Relaxed point defects in ScSmO3 (Ibca)

Each is one defect in a periodic cell, named by the atoms that it adds and removes. Nearby atoms may have rearranged, and its site needn't be the most stable one. Unless it was free, the lattice is the bulk crystal's, which may come from another functional.

O in place of one Sc atom (O49Sc15Sm16, charge -1), loosely relaxed in r2SCAN:
80
Lattice="-10.3075 0 0 0 -10.3645 0 0 0 10.5318" pbc="T T T"
Sm -2.533 -10.001 0.084
Sm -5.176 -7.788 0.362
Sm -0.106 -2.611 0.36
O -1.976 -1.587 0.973
O -1.383 -8.424 1.216
O -6.818 -9.098 1.285
O -3.634 -6.423 1.278
O -8.667 -3.832 1.257
O -4.127 -3.685 1.323
O -9.15 -6.701 1.353
O -6.416 -1.577 1.352
O -1.22 -4.166 1.644
O -4.02 -9.282 1.712
O -6.373 -6.276 1.694
O -9.46 -1.407 2.267
Sc -2.708 -2.665 2.487
Sc -2.617 -7.733 2.61
Sc -9.929 -5.2 2.631
Sc -4.825 -5.215 2.62
Sc -5.558 -0.01 2.623
Sc -7.737 -7.758 2.657
Sc -7.699 -2.713 2.717
O -10.212 -0.908 3.387
O -1.171 -6.227 3.537
O -3.951 -1.158 3.483
O -8.875 -9.084 3.621
O -6.377 -4.091 3.587
O -1.131 -1.791 3.753
O -6.144 -8.88 3.923
O -4.113 -6.617 3.927
O -9.172 -3.681 3.941
O -8.679 -6.414 3.967
O -3.523 -3.894 3.961
O -6.78 -1.327 3.998
O -1.973 -8.772 4.215
Sm -0.02 -7.84 4.794
Sm -5.124 -2.599 4.903
Sm -2.556 -0.281 5.144
Sm -2.54 -5.501 5.234
Sm -7.696 -10.037 5.254
Sm -7.733 -4.892 5.298
Sm -5.08 -7.785 5.641
Sm -10.224 -2.561 5.65
O -6.728 -6.464 6.546
O -1.616 -3.844 6.504
O -3.502 -9.139 6.589
O -9.171 -8.798 6.616
O -1.06 -6.698 6.601
O -3.988 -1.509 6.561
O -8.617 -1.269 6.611
O -6.271 -3.62 6.65
O -1.15 -1.032 6.866
O -6.341 -9.207 7.011
O -3.901 -6.304 7.015
O -9.083 -4.015 7.015
Sc -9.918 -10.31 7.876
Sc -4.704 -10.323 7.89
Sc -7.705 -7.766 7.87
Sc -2.528 -7.792 7.886
Sc -5.493 -5.179 7.898
Sc -0.383 -5.184 7.876
Sc -7.695 -2.602 7.896
Sc -2.573 -2.543 7.858
O -1.149 -9.246 8.81
O -9.099 -6.242 8.789
O -3.939 -3.997 8.764
O -6.359 -1.044 8.835
O -1.133 -3.633 9.139
O -3.528 -1.203 9.149
O -8.622 -9.041 9.238
O -3.975 -8.789 9.184
O -6.258 -6.684 9.161
O -1.616 -6.445 9.196
O -9.235 -1.484 9.247
O -6.739 -3.853 9.262
Sm -5.11 -2.521 10.144
Sm -10.291 -7.732 10.165
Sm -7.726 -5.461 10.526
Sm -2.61 -4.903 10.492
Sm -7.711 -0.308 10.465

O in place of one Sc atom (O49Sc15Sm16, charge -3), loosely relaxed in r2SCAN:
80
Lattice="-10.3075 0 0 0 -10.3645 0 0 0 10.5318" pbc="T T T"
Sm -7.772 -5.469 0.015
Sm -7.69 -0.278 0.064
Sm -5.169 -7.712 0.392
Sm -10.278 -2.567 0.364
O -9.592 -6.295 1.12
O -6.542 -9.189 1.227
O -3.404 -6.457 1.25
O -8.596 -3.759 1.213
O -1.044 -8.846 1.34
O -3.967 -3.612 1.314
O -1.639 -1.266 1.268
O -6.11 -5.907 1.377
O -6.282 -1.627 1.353
O -3.851 -9.215 1.692
O -1.212 -3.994 1.73
O -9.146 -1.058 1.708
Sc -5.444 -10.345 2.583
Sc -2.569 -7.747 2.613
Sc -4.739 -5.132 2.574
Sc -7.699 -2.594 2.628
Sc -2.596 -2.601 2.618
Sc -0.443 -0.087 2.614
Sc -10.008 -5.179 2.685
O -1.282 -6.308 3.546
O -3.946 -1.178 3.484
O -9.033 -9.301 3.566
O -6.336 -4.084 3.553
O -1.738 -9.057 3.941
O -4.058 -6.681 3.88
O -9.15 -3.536 3.878
O -1.276 -1.672 3.898
O -3.527 -3.886 3.978
O -6.828 -1.36 4.017
O -8.942 -6.326 4.078
O -5.776 -9.219 4.157
O -9.736 -10.324 4.432
Sm -0.002 -7.828 4.89
Sm -5.163 -2.589 4.887
Sm -2.562 -5.466 5.244
Sm -7.757 -4.874 5.21
Sm -2.619 -0.314 5.21
Sm -7.578 -10.03 5.295
Sm -5.095 -7.758 5.643
Sm -10.212 -2.44 5.583
O -6.753 -6.447 6.506
O -1.584 -3.828 6.485
O -3.462 -9.065 6.581
O -1.102 -6.703 6.589
O -6.261 -3.631 6.631
O -4.027 -1.518 6.631
O -8.551 -1.227 6.633
O -9.083 -8.749 6.651
O -3.907 -6.263 6.999
O -9.092 -3.989 6.958
O -1.168 -1.055 6.97
O -6.284 -9.201 7.096
Sc -0.339 -5.151 7.832
Sc -9.85 -10.314 7.893
Sc -4.738 -10.326 7.938
Sc -7.695 -7.732 7.895
Sc -2.544 -7.743 7.89
Sc -5.533 -5.174 7.889
Sc -7.7 -2.575 7.907
Sc -2.527 -2.558 7.867
O -9.096 -6.289 8.684
O -1.17 -9.216 8.764
O -3.916 -4.056 8.782
O -6.314 -1.105 8.834
O -6.28 -6.711 9.126
O -1.082 -3.609 9.127
O -3.986 -8.761 9.177
O -1.608 -6.432 9.19
O -6.785 -3.903 9.223
O -9.171 -1.504 9.173
O -8.633 -9.046 9.271
O -3.476 -1.279 9.257
Sm -10.29 -7.732 10.139
Sm -5.146 -2.62 10.149
Sm -2.54 -9.996 10.512
Sm -2.503 -4.848 10.524

O in place of one Sc atom (O49Sc15Sm16, charge -5), loosely relaxed in r2SCAN:
80
Lattice="-10.3075 0 0 0 -10.3645 0 0 0 10.5318" pbc="T T T"
Sm -7.796 -5.508 0.022
Sm -2.617 -4.875 0.034
Sm -7.726 -0.276 0.035
Sm -0.028 -2.596 0.338
Sm -5.165 -7.758 0.391
O -9.555 -6.396 1.148
O -3.3 -6.652 1.154
O -5.978 -5.817 1.201
O -8.671 -3.803 1.194
O -3.89 -3.443 1.229
O -6.589 -9.193 1.271
O -1.015 -8.943 1.326
O -6.324 -1.613 1.311
O -1.657 -1.329 1.272
O -9.16 -1.081 1.643
O -3.879 -9.329 1.678
O -1.236 -4.052 1.728
Sc -2.515 -7.822 2.604
Sc -2.629 -2.662 2.594
Sc -7.776 -2.561 2.591
Sc -5.461 -0.035 2.576
Sc -10.021 -5.206 2.658
Sc -0.408 -0.094 2.675
Sc -5.044 -5.379 2.887
O -6.405 -3.877 3.384
O -1.264 -6.351 3.489
O -3.948 -1.257 3.471
O -9.311 -9.676 3.879
O -1.673 -9.164 3.939
O -3.792 -6.966 3.907
O -9.195 -3.555 3.862
O -1.219 -1.626 3.926
O -3.634 -4.001 3.978
O -6.912 -1.362 3.987
O -9.051 -6.325 4.082
O -6.221 -6.325 4.101
O -5.668 -9.435 4.268
Sm -5.222 -2.586 4.844
Sm -10.304 -7.877 4.861
Sm -7.672 -4.968 5.071
Sm -2.569 -5.564 5.206
Sm -2.699 -0.319 5.195
Sm -7.64 -10.053 5.261
Sm -5.253 -7.69 5.564
Sm -10.275 -2.561 5.609
O -1.65 -3.893 6.491
O -3.506 -9.099 6.581
O -1.15 -6.774 6.585
O -6.315 -3.636 6.597
O -4.079 -1.559 6.615
O -8.641 -1.263 6.551
O -9.168 -8.824 6.664
O -6.91 -6.41 6.691
O -1.228 -1.101 6.947
O -3.988 -6.295 6.974
O -9.151 -4.026 7.02
O -6.36 -9.179 7.117
Sc -0.399 -5.2 7.848
Sc -9.94 -10.347 7.882
Sc -4.791 -10.32 7.892
Sc -7.759 -7.768 7.931
Sc -2.625 -7.776 7.864
Sc -5.636 -5.226 7.882
Sc -7.772 -2.636 7.851
Sc -2.625 -2.621 7.864
O -9.168 -6.313 8.738
O -1.236 -9.258 8.76
O -3.99 -4.087 8.76
O -6.365 -1.118 8.803
O -1.166 -3.652 9.137
O -9.223 -1.525 9.142
O -4.03 -8.815 9.179
O -6.335 -6.794 9.173
O -1.673 -6.441 9.159
O -6.864 -3.94 9.187
O -3.533 -1.306 9.223
O -8.734 -9.071 9.296
Sm -0.072 -7.745 10.14
Sm -5.207 -2.654 10.137
Sm -2.562 -10.081 10.526

O in place of one Sc atom (O49Sc15Sm16, charge +2, atomic moments summing to 2.6 μB), loosely relaxed in r2SCAN:
80
Lattice="-10.3075 0 0 0 -10.3645 0 0 0 10.5318" pbc="T T T"
Sm -2.537 -10.072 0.101
Sm -5.167 -7.809 0.329
Sm -0.086 -2.683 0.29
O -1.919 -1.67 1.015
O -1.371 -8.515 1.24
O -6.811 -9.089 1.285
O -9.134 -6.707 1.344
O -3.632 -6.449 1.265
O -8.681 -3.839 1.292
O -4.144 -3.699 1.329
O -6.403 -1.561 1.372
O -4.032 -9.299 1.746
O -6.373 -6.284 1.69
O -1.252 -4.204 1.806
O -9.368 -1.173 2.048
Sc -2.824 -2.703 2.475
Sc -2.658 -7.796 2.572
Sc -7.681 -7.661 2.571
Sc -4.815 -5.25 2.628
Sc -9.812 -5.163 2.629
Sc -5.594 -0.024 2.62
Sc -7.613 -2.727 2.743
O -0.02 -0.492 2.755
O -1.203 -6.169 3.4
O -3.89 -1.167 3.515
O -6.359 -4.097 3.58
O -8.713 -9.152 3.67
O -0.656 -1.25 3.681
O -6.325 -8.824 3.923
O -4.133 -6.676 3.924
O -9.146 -3.612 3.944
O -8.69 -6.397 3.958
O -3.509 -3.929 3.976
O -6.736 -1.323 4.026
O -1.881 -8.679 4.238
Sm -10.241 -7.798 4.88
Sm -5.091 -2.617 4.939
Sm -2.552 -0.198 5.201
Sm -2.582 -5.547 5.263
Sm -7.723 -4.875 5.323
Sm -7.635 -10.136 5.447
Sm -5.129 -7.762 5.671
Sm -10.262 -2.63 5.694
O -1.655 -3.884 6.518
O -3.534 -9.127 6.576
O -9.194 -8.851 6.61
O -1.043 -6.71 6.57
O -6.774 -6.471 6.561
O -3.981 -1.502 6.572
O -8.687 -1.32 6.644
O -6.279 -3.62 6.656
O -1.188 -1.069 6.865
O -3.933 -6.324 7.011
O -9.112 -4.037 7.016
O -6.33 -9.214 7.057
Sc -2.607 -2.549 7.85
Sc -9.965 -10.338 7.911
Sc -4.706 -10.343 7.913
Sc -2.548 -7.836 7.92
Sc -7.73 -7.747 7.921
Sc -5.517 -5.184 7.905
Sc -0.388 -5.223 7.884
Sc -7.703 -2.614 7.923
O -1.182 -9.275 8.819
O -9.109 -6.274 8.796
O -3.963 -4.03 8.782
O -6.384 -1.076 8.827
O -8.67 -9.056 9.241
O -3.963 -8.828 9.199
O -6.281 -6.702 9.168
O -1.639 -6.473 9.192
O -1.139 -3.691 9.157
O -3.545 -1.243 9.173
O -6.762 -3.866 9.263
O -9.261 -1.507 9.278
Sm -5.146 -2.54 10.14
Sm -0.021 -7.756 10.184
Sm -7.729 -5.465 10.496
Sm -2.648 -4.933 10.462
Sm -7.727 -0.288 10.468

O in place of one Sc atom (O49Sc15Sm16, charge -2, atomic moments summing to 0.9 μB), loosely relaxed in r2SCAN:
80
Lattice="-10.3075 0 0 0 -10.3645 0 0 0 10.5318" pbc="T T T"
Sm -7.776 -5.452 0.025
Sm -7.704 -0.275 0.062
Sm -5.178 -7.717 0.412
Sm -10.292 -2.566 0.35
O -9.583 -6.313 1.117
O -8.634 -3.767 1.237
O -6.56 -9.202 1.258
O -1.07 -8.848 1.319
O -3.388 -6.478 1.254
O -3.966 -3.607 1.322
O -1.664 -1.271 1.251
O -6.094 -5.897 1.37
O -6.309 -1.633 1.36
O -3.86 -9.224 1.704
O -1.214 -4.001 1.724
O -9.172 -1.038 1.714
Sc -0.536 -0.09 2.543
Sc -2.566 -7.743 2.62
Sc -4.736 -5.127 2.585
Sc -7.721 -2.595 2.64
Sc -2.597 -2.614 2.622
Sc -5.445 -0.008 2.591
Sc -9.998 -5.166 2.658
O -8.884 -9.297 3.453
O -3.946 -1.209 3.474
O -1.263 -6.296 3.571
O -6.341 -4.087 3.558
O -1.63 -9.083 3.938
O -4.044 -6.689 3.88
O -9.185 -3.58 3.9
O -1.247 -1.614 3.896
O -3.526 -3.889 3.984
O -6.864 -1.368 4.036
O -8.882 -6.383 4.057
O -9.536 -10.237 4.243
O -5.662 -9.313 4.242
Sm 0.001 -7.775 4.921
Sm -5.174 -2.604 4.887
Sm -7.757 -4.877 5.221
Sm -2.655 -0.292 5.199
Sm -2.57 -5.457 5.256
Sm -7.498 -10.042 5.385
Sm -10.248 -2.473 5.6
Sm -5.079 -7.729 5.653
O -6.762 -6.453 6.512
O -1.599 -3.831 6.501
O -3.45 -9.043 6.573
O -9.081 -8.785 6.603
O -1.086 -6.692 6.575
O -6.28 -3.638 6.624
O -4.042 -1.512 6.62
O -8.59 -1.235 6.612
O -1.183 -1.041 6.94
O -3.905 -6.25 7.013
O -9.107 -3.998 6.96
O -6.273 -9.178 7.133
Sc -9.87 -10.324 7.887
Sc -4.735 -10.325 7.942
Sc -7.69 -7.721 7.917
Sc -2.553 -7.739 7.897
Sc -5.544 -5.162 7.904
Sc -0.345 -5.142 7.854
Sc -7.718 -2.571 7.911
Sc -2.556 -2.556 7.871
O -9.099 -6.288 8.69
O -1.18 -9.214 8.762
O -3.936 -4.043 8.79
O -6.323 -1.099 8.832
O -6.292 -6.711 9.144
O -1.104 -3.602 9.137
O -3.996 -8.756 9.182
O -1.606 -6.422 9.183
O -6.794 -3.889 9.228
O -9.18 -1.504 9.173
O -8.643 -9.051 9.258
O -3.494 -1.27 9.252
Sm -10.294 -7.728 10.13
Sm -5.16 -2.61 10.163
Sm -2.561 -9.989 10.493
Sm -2.518 -4.853 10.523

O in place of one Sc atom (O49Sc15Sm16, charge -4, atomic moments summing to 0.9 μB), loosely relaxed in r2SCAN:
80
Lattice="-10.3075 0 0 0 -10.3645 0 0 0 10.5318" pbc="T T T"
Sm -2.555 -4.893 0.043
Sm -0.015 -2.58 0.314
Sm -5.192 -7.704 0.424
O -9.724 -6.305 1.076
O -6.584 -9.187 1.18
O -8.662 -3.778 1.201
O -1.642 -1.291 1.231
O -1.06 -8.899 1.313
O -6.161 -5.843 1.302
O -3.977 -3.541 1.296
O -6.306 -1.599 1.309
O -3.49 -6.419 1.477
O -9.139 -1.063 1.63
O -3.869 -9.228 1.679
O -1.244 -3.98 1.72
Sc -5.515 -10.332 2.589
Sc -2.46 -7.853 2.559
Sc -4.876 -5.012 2.55
Sc -2.58 -2.558 2.596
Sc -7.77 -2.529 2.585
Sc -10.04 -5.163 2.66
Sc -0.378 -0.058 2.656
O -6.402 -3.892 3.356
O -1.282 -6.266 3.54
O -3.958 -1.128 3.501
O -9.308 -9.605 3.83
O -1.602 -9.151 3.934
O -3.443 -3.819 3.946
O -9.147 -3.554 3.88
O -1.184 -1.589 3.892
O -8.896 -6.351 3.96
O -6.825 -1.333 3.974
O -5.989 -9.165 4.098
O -3.523 -7.565 4.265
O -5.084 -5.883 4.422
Sm -10.285 -7.795 4.844
Sm -5.168 -2.602 4.839
Sm -7.609 -4.963 5.038
Sm -7.718 -10.081 5.243
Sm -2.778 -5.571 5.209
Sm -2.645 -0.296 5.22
Sm -0.032 -2.647 5.593
Sm -5.263 -7.822 5.696
O -1.71 -3.965 6.514
O -8.71 -1.333 6.515
O -3.587 -9.186 6.64
O -9.222 -8.844 6.646
O -1.23 -6.79 6.583
O -6.936 -6.472 6.594
O -6.319 -3.651 6.577
O -4.062 -1.597 6.609
O -9.149 -4.13 6.913
O -1.249 -1.164 6.953
O -6.419 -9.275 7.127
O -4.025 -6.383 7.129
Sc -0.439 -5.242 7.801
Sc -7.78 -2.664 7.813
Sc -7.803 -7.806 7.905
Sc -2.661 -7.797 7.872
Sc -5.649 -5.266 7.885
Sc -2.639 -2.65 7.861
Sc -9.967 -0.032 7.861
Sc -4.819 -0.02 7.927
O -9.207 -6.362 8.685
O -1.256 -9.316 8.767
O -3.997 -4.128 8.811
O -6.394 -1.2 8.769
O -1.154 -3.691 9.132
O -9.22 -1.556 9.111
O -4.094 -8.841 9.212
O -6.387 -6.785 9.157
O -1.742 -6.522 9.229
O -6.895 -3.967 9.169
O -3.568 -1.343 9.244
O -8.737 -9.112 9.261
Sm -0.06 -7.797 10.106
Sm -5.242 -2.685 10.122
Sm -2.609 -10.08 10.508
Sm -7.885 -5.504 10.518
Sm -7.708 -0.301 10.52

Sm in place of one O atom (O47Sc16Sm17, charge +1), loosely relaxed in r2SCAN:
80
Lattice="-10.3075 0 0 0 -10.3645 0 0 0 10.5318" pbc="T T T"
Sm -2.631 -10.032 0.002
Sm -0.005 -2.512 0.279
Sm -5.162 -7.65 0.383
O -8.441 -3.575 1.032
O -6.754 -9.036 1.238
O -3.381 -6.465 1.316
O -9.331 -6.388 1.285
O -1.604 -1.212 1.283
O -1.119 -8.79 1.365
O -3.859 -3.488 1.399
O -6.299 -1.469 1.392
O -9.162 -0.899 1.596
O -3.959 -9.221 1.739
O -1.177 -3.981 1.691
Sm -7.374 -5.049 2.406
Sc -0.44 -10.323 2.628
Sc -2.517 -2.495 2.628
Sc -7.942 -2.177 2.564
Sc -5.442 -0.022 2.626
Sc -7.777 -8.123 2.708
Sc -2.567 -7.834 2.663
Sc -10.231 -5.177 2.678
Sc -4.309 -5.15 2.681
O -9.126 -9.377 3.64
O -1.222 -6.333 3.617
O -3.936 -1.109 3.566
O -9.06 -3.691 3.829
O -6.286 -8.922 3.898
O -3.903 -6.841 3.931
O -8.537 -6.549 3.94
O -1.059 -1.507 3.908
O -1.599 -9.093 4.011
O -5.928 -4.666 3.992
O -3.279 -3.839 4.019
O -6.765 -1.4 4.025
Sm -10.266 -7.8 4.928
Sm -5.105 -2.695 4.907
Sm -7.689 -10.144 5.347
Sm -2.58 -0.319 5.291
Sm -2.592 -5.549 5.359
Sm -7.813 -4.916 5.512
Sm -5.178 -7.765 5.603
Sm -0.04 -2.611 5.628
O -8.728 -1.332 6.526
O -3.55 -9.093 6.554
O -9.174 -8.885 6.621
O -1.143 -6.771 6.628
O -6.798 -6.521 6.581
O -1.652 -3.915 6.586
O -6.321 -3.628 6.617
O -4.042 -1.576 6.624
O -6.346 -9.288 6.999
O -3.987 -6.333 7.014
O -1.216 -1.139 6.99
O -9.174 -4.033 7.085
Sc -7.736 -7.854 7.876
Sc -2.622 -7.804 7.912
Sc -5.522 -5.197 7.906
Sc -0.459 -5.183 7.892
Sc -7.732 -2.553 7.891
Sc -2.627 -2.585 7.92
Sc -9.982 -0.003 7.891
Sc -4.768 -0.032 7.92
O -9.174 -6.381 8.61
O -1.239 -9.246 8.814
O -3.974 -4.065 8.79
O -6.339 -1.163 8.795
O -6.338 -6.783 9.133
O -6.797 -3.919 9.112
O -9.172 -1.482 9.132
O -4.075 -8.797 9.19
O -1.669 -6.457 9.229
O -1.149 -3.611 9.171
O -8.724 -9.047 9.26
O -3.564 -1.309 9.29
Sm -0.053 -7.753 10.163
Sm -7.887 -5.488 10.183
Sm -5.236 -2.708 10.245
Sm -7.668 -0.254 10.422
Sm -2.579 -4.822 10.491

Sm in place of one O atom (O47Sc16Sm17, charge +3), loosely relaxed in r2SCAN:
80
Lattice="-10.3075 0 0 0 -10.3645 0 0 0 10.5318" pbc="T T T"
Sm -0.012 -2.492 0.28
Sm -5.162 -7.682 0.357
O -8.393 -3.548 1.133
O -6.742 -9.027 1.247
O -3.438 -6.461 1.312
O -9.316 -6.304 1.287
O -1.61 -1.215 1.274
O -1.115 -8.771 1.378
O -3.976 -3.564 1.397
O -6.294 -1.426 1.372
O -1.245 -3.966 1.646
O -9.145 -0.85 1.567
O -3.943 -9.223 1.731
Sm -7.51 -5.126 2.483
Sc -7.889 -2.058 2.487
Sc -0.456 -10.33 2.629
Sc -2.56 -2.493 2.613
Sc -5.391 -0.015 2.623
Sc -2.583 -7.847 2.661
Sc -4.313 -5.172 2.724
Sc -0.074 -5.15 2.653
Sc -7.749 -8.242 2.777
O -1.242 -6.353 3.628
O -3.931 -1.132 3.555
O -9.101 -9.435 3.662
O -6.251 -8.98 3.919
O -3.921 -6.822 3.941
O -5.999 -4.584 3.889
O -9.179 -3.881 3.853
O -1.071 -1.542 3.883
O -1.59 -9.103 4.002
O -8.435 -6.635 3.954
O -3.289 -3.872 4.002
O -6.783 -1.438 4.033
Sm -10.27 -7.825 4.938
Sm -5.102 -2.692 4.916
Sm -2.566 -0.329 5.289
Sm -7.661 -10.176 5.396
Sm -2.591 -5.555 5.39
Sm -5.165 -7.775 5.626
Sm -7.826 -4.933 5.581
Sm -0.032 -2.626 5.618
O -8.725 -1.353 6.534
O -3.53 -9.096 6.55
O -9.158 -8.894 6.617
O -1.125 -6.772 6.619
O -6.767 -6.514 6.607
O -1.64 -3.913 6.583
O -6.315 -3.65 6.625
O -4.029 -1.577 6.615
O -6.335 -9.267 7.022
O -3.975 -6.337 7.037
O -1.205 -1.145 6.983
O -9.16 -4.029 7.14
Sc -7.736 -7.855 7.868
Sc -2.601 -7.81 7.914
Sc -5.491 -5.184 7.911
Sc -0.478 -5.184 7.89
Sc -2.596 -2.565 7.9
Sc -7.722 -2.536 7.896
Sc -9.984 -0.004 7.887
Sc -4.741 -0.01 7.896
O -9.195 -6.397 8.574
O -1.218 -9.237 8.814
O -3.967 -4.045 8.794
O -6.325 -1.133 8.757
O -9.159 -1.482 9.14
O -8.724 -9.027 9.249
O -4.066 -8.79 9.185
O -6.359 -6.706 9.178
O -1.659 -6.462 9.237
O -6.743 -3.866 9.173
O -1.134 -3.618 9.184
O -3.53 -1.28 9.263
Sm -7.962 -5.4 10.067
Sm -0.042 -7.751 10.174
Sm -5.174 -2.602 10.193
Sm -7.654 -0.216 10.368
Sm -2.603 -10.012 10.517
Sm -2.603 -4.834 10.463

Sm in place of one O atom (O47Sc16Sm17, charge +5), loosely relaxed in r2SCAN:
80
Lattice="-10.3075 0 0 0 -10.3645 0 0 0 10.5318" pbc="T T T"
Sm -5.094 -7.682 0.336
Sm -10.305 -2.429 0.33
O -6.462 -5.915 0.383
O -8.386 -3.564 1.129
O -6.747 -8.97 1.232
O -9.387 -6.245 1.209
O -3.431 -6.405 1.305
O -1.635 -1.171 1.253
O -1.138 -8.768 1.38
O -3.916 -3.552 1.363
O -6.268 -1.433 1.363
O -9.108 -0.878 1.614
O -3.966 -9.149 1.718
O -1.237 -3.884 1.714
Sm -7.454 -5.322 2.214
Sc -7.865 -2.152 2.517
Sc -5.396 -10.362 2.611
Sc -0.475 -10.339 2.624
Sc -0.036 -5.099 2.635
Sc -2.528 -2.452 2.599
Sc -2.597 -7.814 2.658
Sc -4.239 -5.073 2.718
Sc -7.806 -8.381 2.813
O -3.908 -1.084 3.519
O -1.23 -6.311 3.62
O -9.143 -9.498 3.692
O -6.01 -4.514 3.66
O -9.081 -3.897 3.832
O -6.269 -8.977 3.931
O -3.985 -6.771 3.94
O -8.306 -6.738 3.935
O -1.069 -1.543 3.891
O -1.605 -9.081 3.979
O -3.253 -3.854 3.999
O -6.751 -1.391 3.985
Sm -5.093 -2.664 4.785
Sm -10.295 -7.823 4.878
Sm -2.571 -0.289 5.254
Sm -7.685 -10.238 5.371
Sm -2.602 -5.553 5.388
Sm -7.722 -4.999 5.493
Sm -0.047 -2.707 5.611
Sm -5.235 -7.727 5.681
O -3.636 -9.097 6.513
O -6.223 -3.645 6.497
O -8.771 -1.407 6.497
O -9.255 -8.976 6.567
O -1.191 -6.883 6.562
O -4.08 -1.566 6.553
O -1.634 -3.959 6.723
O -6.422 -9.262 6.996
O -6.737 -6.429 7.009
O -3.98 -6.306 7.034
O -1.251 -1.193 6.958
O -9.068 -4.148 7.085
Sc -7.97 -8 7.755
Sc -0.47 -5.339 7.83
Sc -5.378 -4.951 7.805
Sc -7.682 -2.488 7.824
Sc -2.745 -2.462 7.758
Sc -4.811 -10.345 7.866
Sc -2.611 -7.841 7.865
Sc -10.044 -0.077 7.887
O -9.244 -6.583 8.484
O -6.339 -1.138 8.733
O -1.252 -9.299 8.801
O -3.817 -3.988 8.809
O -6.66 -3.864 9.036
O -4.184 -8.775 9.143
O -9.137 -1.55 9.12
O -8.753 -9.107 9.231
O -1.748 -6.572 9.206
O -3.55 -1.255 9.217
O -0.387 -4.218 9.531
Sm -8.369 -5.01 9.777
Sm -0.046 -7.777 10.184
Sm -5.152 -2.627 10.21
Sm -7.642 -0.246 10.392
Sm -2.632 -9.997 10.501
Sm -2.453 -4.857 10.472

Sm in place of one O atom (O47Sc16Sm17, charge -1, atomic moments summing to 1 μB), loosely relaxed in r2SCAN:
80
Lattice="-10.3075 0 0 0 -10.3645 0 0 0 10.5318" pbc="T T T"
Sm -2.464 -4.823 0.026
Sm -0.01 -2.562 0.286
Sm -5.2 -7.613 0.361
O -6.695 -9.073 1.236
O -8.479 -3.698 1.151
O -1.08 -8.792 1.329
O -8.738 -6.735 1.301
O -3.413 -6.467 1.291
O -1.621 -1.196 1.287
O -3.876 -3.516 1.419
O -6.312 -1.492 1.382
O -9.157 -0.934 1.612
O -3.943 -9.224 1.702
O -1.202 -3.871 1.868
Sm -7.341 -5.209 2.471
Sc -0.447 -10.331 2.632
Sc -2.535 -7.839 2.614
Sc -10.193 -5.13 2.596
Sc -7.934 -2.192 2.571
Sc -5.429 -0.015 2.612
Sc -7.802 -8.158 2.668
Sc -4.305 -5.18 2.712
Sc -2.541 -2.469 2.657
O -1.167 -6.411 3.403
O -9.133 -9.399 3.634
O -3.941 -1.095 3.59
O -8.877 -3.623 3.824
O -6.25 -8.985 3.902
O -3.826 -6.837 3.932
O -1.054 -1.506 3.938
O -1.597 -9.099 3.99
O -8.429 -6.632 4.014
O -5.919 -4.669 4.037
O -3.294 -3.82 4.049
O -6.751 -1.402 4.01
Sm -10.251 -7.759 4.931
Sm -5.126 -2.707 4.932
Sm -7.697 -10.15 5.328
Sm -2.457 -5.537 5.292
Sm -2.583 -0.297 5.306
Sm -5.193 -7.711 5.548
Sm -7.921 -4.936 5.588
Sm -0.065 -2.678 5.642
O -3.609 -9.08 6.527
O -8.731 -1.348 6.509
O -9.189 -8.922 6.597
O -1.233 -6.904 6.615
O -6.773 -6.493 6.598
O -1.734 -3.902 6.647
O -6.359 -3.622 6.643
O -4.089 -1.533 6.621
O -6.361 -9.268 6.96
O -3.988 -6.279 6.958
O -1.223 -1.138 6.979
O -9.166 -3.954 7.295
Sc -9.996 -10.363 7.888
Sc -4.804 -10.352 7.906
Sc -7.746 -7.855 7.872
Sc -2.653 -7.765 7.864
Sc -5.517 -5.191 7.91
Sc -0.489 -5.168 7.939
Sc -2.674 -2.579 7.936
Sc -7.728 -2.513 7.89
O -9.231 -6.497 8.389
O -1.228 -9.224 8.808
O -3.986 -4.091 8.842
O -6.35 -1.115 8.811
O -4.111 -8.781 9.187
O -6.424 -6.734 9.159
O -1.773 -6.46 9.182
O -6.775 -3.858 9.159
O -1.289 -3.422 9.184
O -9.179 -1.475 9.156
O -8.727 -9.048 9.259
O -3.612 -1.267 9.29
Sm -8.114 -5.336 10.012
Sm -0.051 -7.682 10.147
Sm -5.197 -2.689 10.254
Sm -7.685 -0.241 10.428
Sm -2.616 -10.012 10.499
